Relaxed surfaces of ScIn3S6 (P-31c)

Miller indices refer to the conventional cell with roughly a = 10.7 Å, c = 6.5 Å. A slab's termination, or an adsorbate's site, needn't be the most stable one. Unless it was free, the lattice is the bulk crystal's, which may come from another functional.

A (10-10) slab (24 In, 48 S and 8 Sc atoms), relaxed in r2SCAN with the first 46 atoms held:
80
Lattice="10.7089 0 0 0 13.0005 0 0 0 33.4484" pbc="T T F"
S 2.195 3.468 11.612
S 8.514 6.282 11.612
S 2.195 9.969 11.612
S 8.514 12.782 11.612
Sc 0 4.875 11.852
Sc 0 11.375 11.852
S 4.465 0.218 12.923
S 6.244 3.032 12.923
S 4.465 6.719 12.923
S 6.244 9.532 12.923
In 2.356 1.625 13.212
In 8.353 1.625 13.212
In 2.356 8.125 13.212
In 8.353 8.125 13.212
In 2.998 4.875 13.583
In 7.711 4.875 13.583
In 2.998 11.375 13.583
In 7.711 11.375 13.583
S 9.819 3.468 13.873
S 0.89 6.282 13.873
S 9.819 9.969 13.873
S 0.89 12.782 13.873
Sc 5.354 1.625 14.943
Sc 5.354 8.125 14.943
S 7.549 0.218 15.184
S 3.16 3.032 15.184
S 7.549 6.719 15.184
S 3.16 9.532 15.184
S 4.049 0.218 16.724
S 6.66 3.032 16.724
S 4.049 6.719 16.724
S 6.66 9.532 16.724
In 5.354 4.875 17.664
In 5.354 11.375 17.664
In 5.354 1.625 18.406
In 5.354 8.125 18.406
S 4.049 3.468 19.346
S 6.66 6.282 19.346
S 4.049 9.969 19.346
S 6.66 12.782 19.346
S 7.549 3.468 20.886
S 3.16 6.282 20.886
S 7.549 9.969 20.886
S 3.16 12.782 20.886
Sc 5.354 4.875 21.126
Sc 5.354 11.375 21.126
S 9.271 0.13 7.508
S 1.438 9.62 7.508
In 0 4.875 8.037
In 0 11.375 8.325
In 9.922 1.243 9.536
In 0.787 8.508 9.536
S 9.417 3.508 10.091
S 1.292 6.243 10.091
S 9.532 9.882 10.14
S 1.177 12.869 10.14
S 0.959 3.143 21.745
S 9.75 6.607 21.745
S 9.845 0.106 22.151
S 0.864 9.645 22.151
In 7.682 1.485 22.268
In 2.999 1.747 22.304
In 7.71 8.004 22.304
In 3.026 8.265 22.268
In 8.418 11.241 22.888
In 2.291 11.51 22.888
In 8.444 4.823 23.063
In 2.265 4.927 23.063
S 4.408 3.525 23.178
S 6.301 6.225 23.178
S 4.401 10.082 23.153
S 6.308 12.669 23.153
Sc 0.039 1.979 23.748
Sc 10.67 7.772 23.748
S 8.422 2.665 24.347
S 2.287 7.085 24.347
S 2.038 0.492 24.37
S 8.671 9.258 24.37
S 0.742 4.136 25.159
S 9.967 5.614 25.159

A (30-31) slab (24 In, 48 S and 8 Sc atoms), relaxed in r2SCAN with the first 34 atoms held:
80
Lattice="10.7089 0 0 5.3545 21.5938 0 0 0 27.1126" pbc="T T F"
Sc 10.709 7.617 11.462
In 8.353 11.137 11.63
In 13.065 11.137 11.63
In 10.709 0.26 11.797
S 9.819 13.085 11.825
S 6.66 19.786 11.854
S 7.549 16.583 12.037
S 8.514 8.785 12.283
In 10.709 3.514 12.524
S 9.404 5.582 12.466
S 6.244 12.283 12.496
In 7.711 14.231 12.691
In 13.707 14.231 12.691
Sc 5.354 17.75 12.858
S 11.598 15.626 13.034
S 13.869 19.124 13.246
S 9.404 1.521 13.438
S 12.014 8.123 13.675
S 12.904 12.114 13.867
S 4.465 15.612 14.079
Sc 10.709 13.488 14.254
In 8.353 17.007 14.422
In 13.065 17.007 14.422
S 1.305 4.062 14.646
In 10.709 6.131 14.589
S 9.819 18.955 14.617
S 2.195 0.86 14.829
S 8.514 14.655 15.075
In 10.709 9.384 15.315
S 9.404 11.453 15.258
S 6.244 18.153 15.287
In 7.711 20.101 15.483
In 13.707 20.101 15.483
Sc 10.709 2.027 15.65
S 2.504 7.565 7.338
S 11.175 3.777 7.411
S 6.812 17.998 8.053
In 11.848 5.852 8.384
Sc 10.445 2.235 9.085
S 9.536 7.08 9.12
S 6.743 13.884 9.088
S 7.477 10.721 9.271
In 6.063 16.115 9.355
S 15.028 21.402 9.494
In 2.765 8.39 9.579
In 5.516 19.254 9.635
In 8.067 5.236 9.895
S 5.984 6.447 9.937
S 8.384 2.915 10.112
In 7.338 8.415 10.053
Sc 5.444 12.12 10.152
S 11.455 9.835 10.321
S 13.854 13.261 10.438
S 14.927 17.232 10.594
S 1.997 6.241 10.753
S 4.369 9.792 10.852
S 1.403 2.262 10.958
S 9.306 7.382 16.155
S 11.695 21.446 16.26
S 8.712 3.404 16.36
S 11.846 14.006 16.518
S 12.919 17.977 16.675
S 15.318 21.404 16.792
S 2.325 6.729 17
Sc 10.619 19.119 16.96
In 3.371 1.229 17.06
S 4.725 3.197 17.176
In 2.642 4.409 17.217
In 7.944 1.254 17.534
In 10.548 11.984 17.478
S 11.745 9.836 17.618
In 10 15.124 17.758
S 8.587 20.517 17.841
S 1.173 2.565 17.992
Sc 10.973 7.41 18.028
S 9.32 17.354 18.024
In 9.57 3.792 18.728
S 9.251 13.24 19.06
S 10.243 5.867 19.701
S 8.205 2.08 19.775

A (10-10) slab (12 In, 24 S and 4 Sc atoms), relaxed in r2SCAN:
40
Lattice="6.5003 0 0 0 10.7089 0 0 0 32.707" pbc="T T F"
S 3.051 3.968 8.429
S 0.199 6.74 8.429
In 4.875 5.354 8.533
S 0.123 3.187 9.891
S 3.127 7.522 9.891
Sc 1.625 5.354 10.009
S 3.412 0.877 11.253
S 6.338 9.832 11.253
In 4.805 2.979 11.531
In 4.946 7.73 11.531
In 1.592 2.406 11.883
In 1.658 8.303 11.883
S 2.992 4.485 12.174
S 0.259 6.223 12.174
Sc 4.875 0 13.252
S 6.254 2.209 13.478
S 3.496 8.5 13.478
S 3.474 1.301 15.042
S 6.276 9.408 15.042
In 1.625 0 15.976
In 4.875 0 16.731
S 0.224 1.301 17.665
S 3.026 9.408 17.665
S 3.004 2.209 19.229
S 0.246 8.5 19.229
Sc 1.625 0 19.455
S 6.242 4.485 20.533
S 3.509 6.223 20.533
In 4.842 2.406 20.824
In 4.908 8.303 20.824
In 1.554 2.979 21.176
In 1.696 7.73 21.176
S 0.162 0.877 21.454
S 3.088 9.832 21.454
Sc 4.875 5.354 22.698
S 3.374 3.187 22.816
S 6.377 7.522 22.816
In 1.625 5.354 24.174
S 6.301 3.968 24.278
S 3.449 6.74 24.278

A (20-21) slab (18 In, 36 S and 6 Sc atoms), relaxed in r2SCAN with the first 22 atoms held:
60
Lattice="10.7089 0 0 5.3545 15.9695 0 0 0 25.7052" pbc="T T F"
S 9.819 5.698 10.705
S 6.244 4.791 11.225
S 7.549 9.105 11.526
S 1.305 0.489 11.659
In 2.998 6.675 11.758
In 7.711 6.675 11.758
S 6.66 12.29 11.905
In 5.354 14.337 12.211
S 11.598 7.989 12.339
S 2.195 4.385 12.546
Sc 5.354 10.111 12.538
Sc 10.709 5.67 13.167
S 13.869 11.396 13.16
S 4.465 7.792 13.366
In 10.709 1.444 13.495
S 9.404 3.491 13.8
In 8.353 9.106 13.947
In 13.065 9.106 13.947
S 14.758 15.292 14.046
S 8.514 6.676 14.18
S 9.819 10.99 14.48
S 6.244 10.083 15
S 5.104 0.286 6.925
S 7.239 3.919 7.656
S 6.685 11.27 7.852
In 3.072 0.939 8.153
S 6.877 15.073 8.239
In 6.452 1.664 8.317
S 6.708 7.034 8.267
S 0.921 2.625 8.486
In 6.009 9.198 8.849
Sc 5.381 5.134 8.953
S 3.05 6.125 9.342
Sc 10.686 0.426 9.515
In 5.421 12.251 9.64
S 4.353 2.565 9.664
In 8.356 3.885 9.924
S 8.285 1.424 10.059
In 2.19 3.865 10.134
S 14.699 14.205 10.096
S 4.167 10.019 10.276
S 11.896 5.763 15.429
S 1.364 1.576 15.609
In 13.873 11.916 15.572
S 7.778 14.357 15.646
In 7.707 11.896 15.781
S 11.71 13.216 16.041
In 10.642 3.53 16.065
Sc 5.377 15.356 16.19
S 13.014 9.656 16.363
Sc 10.682 10.647 16.752
In 10.054 6.583 16.856
S 4.433 13.157 17.219
S 9.355 8.747 17.438
In 9.611 14.117 17.388
S 9.186 0.708 17.466
In 12.992 14.842 17.552
S 9.378 4.511 17.853
S 8.825 11.862 18.049
S 10.96 15.495 18.78

A (21-31) slab (24 In, 48 S and 8 Sc atoms), relaxed in r2SCAN with the first 38 atoms held:
80
Lattice="12.5273 0 0 -2.1686 16.703 0 0 0 26.1835" pbc="T T F"
S 10.384 0.608 10.731
In 9.188 6.91 10.716
In 2.924 6.704 11.024
In 7.829 14.814 11.086
Sc 6.625 4.655 11.292
S 0.392 6.633 11.325
S 9.901 13.545 11.369
S 9.231 4.468 11.456
S 4.019 4.574 11.527
S -0.406 11.073 11.571
S 6.909 11.179 11.642
S 6.239 2.102 11.729
S 3.221 9.014 11.773
Sc 9.516 10.993 11.806
In 8.311 0.833 12.012
In 0.689 8.943 12.074
In 6.953 8.737 12.382
S 5.757 15.039 12.367
S 9.485 8.487 12.563
S 3.282 11.782 13.621
S 7.011 5.229 13.817
In 5.815 11.531 13.801
In -0.449 11.325 14.11
In 6.625 2.732 14.171
Sc 3.252 9.276 14.377
S 9.546 11.255 14.411
S 8.697 1.463 14.454
S 5.858 9.09 14.542
S 0.646 9.196 14.612
S 8.749 15.694 14.657
S 3.537 15.8 14.727
S 2.866 6.724 14.815
S -0.151 13.636 14.858
Sc 6.143 15.614 14.891
In 4.938 5.455 15.097
In 9.843 13.565 15.159
S 4.552 2.958 15.452
In 3.58 13.359 15.467
S 9.848 2.505 7.444
S 9.928 16.372 7.513
S -0.888 12.766 7.636
In -0.205 1.949 7.878
S 3.569 1.985 8.256
S 0.791 8.923 8.337
Sc 9.7 0.059 8.358
S 2.885 6.414 8.493
S 10.269 6.577 8.517
In -0.902 10.549 8.557
S 5.085 16.52 8.564
In 5.96 1.767 8.656
S 6.499 4.195 8.738
S 7.427 14.177 8.672
Sc 0.315 6.613 8.854
In 9.592 13.025 8.867
In 3.929 4.249 8.989
S 0.256 3.904 9.192
In 10.21 4.146 9.21
S 9.268 10.459 9.307
S 6.665 7.156 10.526
S 6.102 13.113 15.657
S 3.499 9.809 16.877
In 2.557 16.123 16.973
S -0.016 16.365 16.991
In 8.839 16.02 17.195
In 3.176 7.244 17.317
Sc -0.074 13.655 17.329
S 6.268 16.073 17.445
In 8.976 1.799 17.527
S 5.34 6.092 17.511
S 7.683 3.749 17.619
In 1.142 9.72 17.627
S 2.498 13.692 17.666
S 9.882 13.854 17.691
Sc 5.236 3.506 17.825
S -0.551 11.346 17.846
S 11.367 1.581 17.927
In 2.613 1.617 18.306
S 1.128 7.503 18.548
S 5.088 1.06 18.739
S 2.84 3.897 18.67
